Relaxed structures from a DFT study of SiH3Cl adsorbed on bare NiAl(110)

They can include metastable forms and reference structures, such as a clean host or a free molecule. Learned potentials proposed many of the starting structures, and made any amorphous part.

A slab (Al32ClH3Ni32Si), relaxed in r2SCAN+rVV10 with the first 32 atoms held:
69
Lattice="11.4299 0 0 -5.7149 8.0822 0 0 0 23" pbc="T T F"
Al 1.429 0 5
Al 4.286 0 5
Al 7.144 0 5
Al 10.001 0 5
Ni 0 2.021 5
Ni 2.857 2.021 5
Ni 5.715 2.021 5
Ni 8.572 2.021 5
Al -1.429 4.041 5
Al 1.429 4.041 5
Al 4.286 4.041 5
Al 7.144 4.041 5
Ni -2.857 6.062 5
Ni 0 6.062 5
Ni 2.857 6.062 5
Ni 5.715 6.062 5
Ni 0 0 7.021
Ni 2.857 0 7.021
Ni 5.715 0 7.021
Ni 8.572 0 7.021
Al -1.429 2.021 7.021
Al 1.429 2.021 7.021
Al 4.286 2.021 7.021
Al 7.144 2.021 7.021
Ni -2.857 4.041 7.021
Ni 0 4.041 7.021
Ni 2.857 4.041 7.021
Ni 5.715 4.041 7.021
Al -4.286 6.062 7.021
Al -1.429 6.062 7.021
Al 1.429 6.062 7.021
Al 4.286 6.062 7.021
Ni -0.009 2.042 9.023
Ni 5.73 2.021 9.01
Ni 8.567 2.029 9.05
Al -1.453 4.037 9.028
Al 4.277 4.032 9.049
Ni -2.861 6.035 9.033
Ni 0 6.029 9.017
Ni 5.715 6.056 9.001
Al -4.296 8.077 9.008
Al -1.42 8.08 9.016
Al 1.435 8.069 9.016
Al 4.279 8.068 9.024
Ni 2.854 2.009 9.096
Al 1.434 4.03 9.075
Al 7.166 4.038 9.061
Ni 2.857 6.042 9.05
Ni 5.737 0.013 10.927
Ni 5.728 4.037 10.916
Ni -5.699 8.069 10.923
Ni -2.876 8.07 10.891
Ni 2.841 8.068 10.944
Ni -0.104 4.043 10.994
Ni 2.881 4.082 11.009
Al 10.018 1.928 11.078
Al 7.129 2.001 11.138
Ni -2.844 4.05 11.144
Al 1.403 6.069 11.13
Al 4.313 6.083 11.138
Al 7.122 6.08 11.123
Al -1.409 6.151 11.063
Al 1.388 2.001 11.163
Al 4.321 1.987 11.153
H 8.492 4.088 12.73
Si -1.277 4.022 12.931
Cl 2.833 2.764 13.005
H -1.254 2.819 13.822
H -1.17 5.178 13.871

A slab (Al32ClH3Ni32Si), relaxed in rev-vdW-DF2 with the first 32 atoms held:
69
Lattice="11.5225 0 0 -5.7612 8.1476 0 0 0 23.1863" pbc="T T F"
Al 1.441 0 5.04
Al 4.321 0 5.04
Al 7.202 0 5.04
Al 10.082 0 5.04
Ni 0 2.037 5.04
Ni 2.88 2.037 5.04
Ni 5.761 2.037 5.04
Ni 8.641 2.037 5.04
Al -1.441 4.074 5.04
Al 1.441 4.074 5.04
Al 4.321 4.074 5.04
Al 7.202 4.074 5.04
Ni -2.88 6.111 5.04
Ni 0 6.111 5.04
Ni 2.88 6.111 5.04
Ni 5.761 6.111 5.04
Ni 0 0 7.078
Ni 2.88 0 7.078
Ni 5.761 0 7.078
Ni 8.641 0 7.078
Al -1.441 2.037 7.078
Al 1.441 2.037 7.078
Al 4.321 2.037 7.078
Al 7.202 2.037 7.078
Ni -2.88 4.074 7.078
Ni 0 4.074 7.078
Ni 2.88 4.074 7.078
Ni 5.761 4.074 7.078
Al -4.321 6.111 7.078
Al -1.441 6.111 7.078
Al 1.441 6.111 7.078
Al 4.321 6.111 7.078
Al 7.201 0.001 9.1
Ni 5.761 2.037 9.084
Ni 8.641 2.039 9.082
Ni 0.003 2.058 9.121
Ni 2.877 2.057 9.133
Al 7.201 4.07 9.1
Ni -2.88 6.101 9.08
Ni -0.002 6.083 9.116
Ni 2.883 6.084 9.102
Ni 5.76 6.1 9.079
Al -4.321 8.135 9.1
Al -1.437 8.144 9.086
Al 4.318 8.145 9.084
Al -1.423 4.07 9.151
Al 1.441 4.072 9.15
Al 4.302 4.067 9.151
Ni 5.745 0.002 11.023
Ni 8.666 0.006 11.025
Ni 5.797 4.068 11.029
Ni 8.605 4.065 11.029
Ni -2.859 8.123 11.015
Ni 5.731 8.119 11.017
Al 1.447 6.211 11.148
Al 1.434 1.904 11.187
Al 4.348 2.001 11.223
Al 10.06 2.013 11.214
Al -1.46 6.126 11.217
Al 4.334 6.114 11.212
Al 7.198 2.018 11.255
Ni 2.851 4.04 11.281
Ni 0.031 4.071 11.279
Al -4.318 6.115 11.256
H 3.185 4.012 12.799
H -0.314 4.164 12.788
Si 1.438 4.066 13.083
H 1.479 5.15 14.104
Cl 1.365 2.293 14.248

A slab (Al32ClH3Ni32Si), relaxed in vdW-DF2 with the first 32 atoms held:
69
Lattice="11.7522 0 0 -5.8761 8.3101 0 0 0 23.6486" pbc="T T F"
Al 1.469 0 5.141
Al 4.407 0 5.141
Al 7.346 0 5.141
Al 10.283 0 5.141
Ni 0 2.078 5.141
Ni 2.938 2.078 5.141
Ni 5.876 2.078 5.141
Ni 8.814 2.078 5.141
Al -1.469 4.155 5.141
Al 1.469 4.155 5.141
Al 4.407 4.155 5.141
Al 7.346 4.155 5.141
Ni -2.938 6.233 5.141
Ni 0 6.233 5.141
Ni 2.938 6.233 5.141
Ni 5.876 6.233 5.141
Ni 0 0 7.219
Ni 2.938 0 7.219
Ni 5.876 0 7.219
Ni 8.814 0 7.219
Al -1.469 2.078 7.219
Al 1.469 2.078 7.219
Al 4.407 2.078 7.219
Al 7.346 2.078 7.219
Ni -2.938 4.155 7.219
Ni 0 4.155 7.219
Ni 2.938 4.155 7.219
Ni 5.876 4.155 7.219
Al -4.407 6.233 7.219
Al -1.469 6.233 7.219
Al 1.469 6.233 7.219
Al 4.407 6.233 7.219
Ni 5.869 2.085 9.249
Ni 8.82 2.087 9.249
Ni -2.929 6.22 9.247
Ni 5.868 6.218 9.247
Al 7.344 0.012 9.289
Al 10.281 -0.001 9.276
Ni 0.004 2.102 9.279
Ni 2.934 2.101 9.292
Al 7.345 4.153 9.294
Ni 0.004 6.21 9.276
Ni 2.935 6.21 9.262
Al -4.407 8.29 9.287
Al -1.467 8.309 9.278
Al -1.435 4.154 9.366
Al 1.47 4.155 9.379
Al 4.373 4.151 9.365
Ni 5.862 0.005 11.256
Ni 8.835 0.009 11.259
Ni 8.782 4.148 11.268
Ni 5.907 4.152 11.268
Ni -2.921 8.285 11.25
Ni 5.85 8.281 11.253
Al 1.464 1.943 11.375
Al 10.259 2.051 11.445
Al -1.49 6.25 11.444
Al 4.42 6.238 11.439
Al 1.474 6.336 11.358
Al 4.437 2.041 11.452
Al 7.34 2.062 11.49
Al -4.402 6.234 11.491
Ni 0.05 4.145 11.597
Ni 2.889 4.115 11.597
H 3.135 4.103 13.173
H -0.202 4.206 13.168
Si 1.468 4.18 13.496
H 1.498 5.347 14.403
Cl 1.416 2.49 14.796

A slab (Al32ClH3Ni32Si), relaxed in RPBE with the first 32 atoms held:
69
Lattice="11.6665 0 0 -5.8332 8.2494 0 0 0 23.4761" pbc="T T F"
Al 1.459 0 5.104
Al 4.375 0 5.104
Al 7.292 0 5.104
Al 10.208 0 5.104
Ni 0 2.063 5.104
Ni 2.916 2.063 5.104
Ni 5.833 2.063 5.104
Ni 8.749 2.063 5.104
Al -1.459 4.125 5.104
Al 1.459 4.125 5.104
Al 4.375 4.125 5.104
Al 7.292 4.125 5.104
Ni -2.916 6.188 5.104
Ni 0 6.188 5.104
Ni 2.916 6.188 5.104
Ni 5.833 6.188 5.104
Ni 0 0 7.166
Ni 2.916 0 7.166
Ni 5.833 0 7.166
Ni 8.749 0 7.166
Al -1.459 2.063 7.166
Al 1.459 2.063 7.166
Al 4.375 2.063 7.166
Al 7.292 2.063 7.166
Ni -2.916 4.125 7.166
Ni 0 4.125 7.166
Ni 2.916 4.125 7.166
Ni 5.833 4.125 7.166
Al -4.375 6.188 7.166
Al -1.459 6.188 7.166
Al 1.459 6.188 7.166
Al 4.375 6.188 7.166
Al 7.291 0.002 9.218
Ni 0.005 2.083 9.227
Ni 2.912 2.084 9.239
Ni 5.832 2.063 9.193
Ni 8.751 2.065 9.192
Al 7.291 4.121 9.219
Ni -2.915 6.178 9.191
Ni -0.001 6.163 9.22
Ni 2.918 6.165 9.207
Ni 5.83 6.177 9.19
Al -4.375 8.239 9.22
Al -1.457 8.247 9.206
Al 4.374 8.248 9.205
Al -1.439 4.122 9.273
Al 1.459 4.124 9.272
Al 4.355 4.12 9.273
Ni 5.818 -0.001 11.17
Ni 8.772 0.003 11.174
Ni 5.87 4.119 11.18
Ni 8.712 4.116 11.179
Ni -2.898 8.229 11.167
Ni 5.807 8.225 11.17
Al 1.453 1.945 11.312
Al 4.403 2.028 11.342
Al 10.186 2.038 11.335
Al -1.477 6.2 11.336
Al 4.387 6.189 11.331
Al 1.464 6.276 11.276
Al 7.288 2.042 11.371
Ni 0.036 4.119 11.448
Ni 2.883 4.087 11.449
Al -4.372 6.191 11.371
H 3.196 4.1 12.981
H -0.286 4.218 12.971
Si 1.457 4.141 13.28
H 1.489 5.3 14.222
Cl 1.402 2.476 14.594

A slab (Al32ClH3Ni32Si), relaxed in rev-vdW-DF2 with the first 32 atoms held:
69
Lattice="11.5225 0 0 -5.7612 8.1476 0 0 0 23.1863" pbc="T T F"
Al 1.441 0 5.04
Al 4.321 0 5.04
Al 7.202 0 5.04
Al 10.082 0 5.04
Ni 0 2.037 5.04
Ni 2.88 2.037 5.04
Ni 5.761 2.037 5.04
Ni 8.641 2.037 5.04
Al -1.441 4.074 5.04
Al 1.441 4.074 5.04
Al 4.321 4.074 5.04
Al 7.202 4.074 5.04
Ni -2.88 6.111 5.04
Ni 0 6.111 5.04
Ni 2.88 6.111 5.04
Ni 5.761 6.111 5.04
Ni 0 0 7.078
Ni 2.88 0 7.078
Ni 5.761 0 7.078
Ni 8.641 0 7.078
Al -1.441 2.037 7.078
Al 1.441 2.037 7.078
Al 4.321 2.037 7.078
Al 7.202 2.037 7.078
Ni -2.88 4.074 7.078
Ni 0 4.074 7.078
Ni 2.88 4.074 7.078
Ni 5.761 4.074 7.078
Al -4.321 6.111 7.078
Al -1.441 6.111 7.078
Al 1.441 6.111 7.078
Al 4.321 6.111 7.078
Ni 5.782 2.034 9.075
Ni 8.637 2.045 9.121
Ni -0.013 2.058 9.09
Al -1.467 4.069 9.106
Al 4.315 4.061 9.121
Al 7.225 4.07 9.14
Ni -2.884 6.083 9.102
Ni 0.001 6.074 9.085
Ni 2.88 6.09 9.115
Ni 5.762 6.102 9.07
Al -4.332 8.142 9.082
Al -1.43 8.147 9.088
Al 1.448 8.132 9.091
Al 4.313 8.129 9.098
Ni 2.875 2.026 9.179
Al 1.443 4.06 9.15
Ni 5.788 0.011 11.02
Ni 5.772 4.064 11.012
Ni -2.9 8.132 10.977
Ni 2.862 8.126 11.037
Ni 5.775 8.124 11.015
Ni -0.108 4.069 11.088
Ni 2.909 4.111 11.084
Al 10.099 1.934 11.167
Al 7.189 2.014 11.241
Ni -2.871 4.077 11.24
Al 1.416 6.109 11.231
Al 4.346 6.123 11.243
Al 7.181 6.124 11.226
Al -1.421 6.202 11.15
Al 1.394 2.011 11.267
Al 4.357 2.001 11.255
H 8.585 4.114 12.858
Si -1.28 4.049 13.048
Cl 2.794 2.755 13.133
H -1.242 2.837 13.94
H -1.158 5.218 13.984

A slab (Al32ClH3Ni32Si), relaxed in vdW-DF2 with the first 32 atoms held:
69
Lattice="11.7522 0 0 -5.8761 8.3101 0 0 0 23.6486" pbc="T T F"
Al 1.469 0 5.141
Al 4.407 0 5.141
Al 7.346 0 5.141
Al 10.283 0 5.141
Ni 0 2.078 5.141
Ni 2.938 2.078 5.141
Ni 5.876 2.078 5.141
Ni 8.814 2.078 5.141
Al -1.469 4.155 5.141
Al 1.469 4.155 5.141
Al 4.407 4.155 5.141
Al 7.346 4.155 5.141
Ni -2.938 6.233 5.141
Ni 0 6.233 5.141
Ni 2.938 6.233 5.141
Ni 5.876 6.233 5.141
Ni 0 0 7.219
Ni 2.938 0 7.219
Ni 5.876 0 7.219
Ni 8.814 0 7.219
Al -1.469 2.078 7.219
Al 1.469 2.078 7.219
Al 4.407 2.078 7.219
Al 7.346 2.078 7.219
Ni -2.938 4.155 7.219
Ni 0 4.155 7.219
Ni 2.938 4.155 7.219
Ni 5.876 4.155 7.219
Al -4.407 6.233 7.219
Al -1.469 6.233 7.219
Al 1.469 6.233 7.219
Al 4.407 6.233 7.219
Ni 5.896 2.084 9.232
Ni 2.938 6.233 9.247
Ni 5.871 6.224 9.237
Al 1.466 0 9.287
Al 4.418 0.018 9.275
Ni 0.008 2.099 9.28
Ni 2.906 2.083 9.327
Ni 8.818 2.093 9.277
Al 4.409 4.149 9.286
Al -1.489 4.152 9.32
Ni -2.936 6.205 9.273
Ni 0.001 6.203 9.258
Al 1.473 8.305 9.282
Al 4.4 8.299 9.281
Al 1.45 4.152 9.354
Al 7.369 4.159 9.353
Ni 2.945 0.024 11.22
Ni -5.875 8.307 11.228
Ni 5.91 0.023 11.252
Ni 2.978 4.165 11.251
Ni 5.849 4.168 11.262
Ni 2.918 8.3 11.262
Al 10.297 1.991 11.358
Al 7.333 2.079 11.448
Ni -0.11 4.15 11.386
Al -1.441 6.348 11.357
Al 7.311 6.278 11.441
Al 4.444 2.081 11.45
Ni -2.943 4.219 11.493
Al 1.471 6.218 11.467
Al 4.41 6.246 11.489
Al 1.459 2.089 11.819
H -2.901 4.276 13.197
Si -1.318 4.092 13.407
Cl 1.798 2 14.009
H -1.334 2.859 14.237
H -1.053 5.229 14.327

A slab (Al32ClH3Ni32Si), relaxed in RPBE with the first 32 atoms held:
69
Lattice="11.6665 0 0 -5.8332 8.2494 0 0 0 23.4761" pbc="T T F"
Al 1.459 0 5.104
Al 4.375 0 5.104
Al 7.292 0 5.104
Al 10.208 0 5.104
Ni 0 2.063 5.104
Ni 2.916 2.063 5.104
Ni 5.833 2.063 5.104
Ni 8.749 2.063 5.104
Al -1.459 4.125 5.104
Al 1.459 4.125 5.104
Al 4.375 4.125 5.104
Al 7.292 4.125 5.104
Ni -2.916 6.188 5.104
Ni 0 6.188 5.104
Ni 2.916 6.188 5.104
Ni 5.833 6.188 5.104
Ni 0 0 7.166
Ni 2.916 0 7.166
Ni 5.833 0 7.166
Ni 8.749 0 7.166
Al -1.459 2.063 7.166
Al 1.459 2.063 7.166
Al 4.375 2.063 7.166
Al 7.292 2.063 7.166
Ni -2.916 4.125 7.166
Ni 0 4.125 7.166
Ni 2.916 4.125 7.166
Ni 5.833 4.125 7.166
Al -4.375 6.188 7.166
Al -1.459 6.188 7.166
Al 1.459 6.188 7.166
Al 4.375 6.188 7.166
Ni -0.012 2.084 9.202
Ni 5.851 2.062 9.187
Ni 8.747 2.071 9.23
Al -1.483 4.119 9.224
Al 4.367 4.113 9.239
Ni -2.918 6.159 9.211
Ni 0.002 6.151 9.195
Ni 2.916 6.171 9.219
Ni 5.833 6.179 9.178
Al -4.387 8.244 9.2
Al -1.447 8.247 9.207
Al 1.465 8.236 9.21
Al 4.368 8.234 9.216
Ni 2.912 2.051 9.293
Al 1.462 4.112 9.269
Al 7.315 4.121 9.256
Ni -2.934 8.227 11.122
Ni 5.857 0.01 11.168
Ni -0.107 4.12 11.244
Ni 5.844 4.116 11.157
Ni 2.944 4.161 11.232
Ni -5.82 8.232 11.164
Ni 2.901 8.231 11.184
Al 10.227 1.97 11.3
Al 1.436 6.186 11.349
Al 7.268 6.199 11.34
Al -1.435 6.269 11.281
Al 1.419 2.042 11.396
Al 4.408 2.029 11.387
Al 7.277 2.041 11.357
Ni -2.909 4.13 11.396
Al 4.399 6.2 11.357
H 8.698 4.17 13.027
Si -1.312 4.106 13.215
Cl 2.889 2.713 13.314
H -1.267 2.902 14.121
H -1.182 5.277 14.152
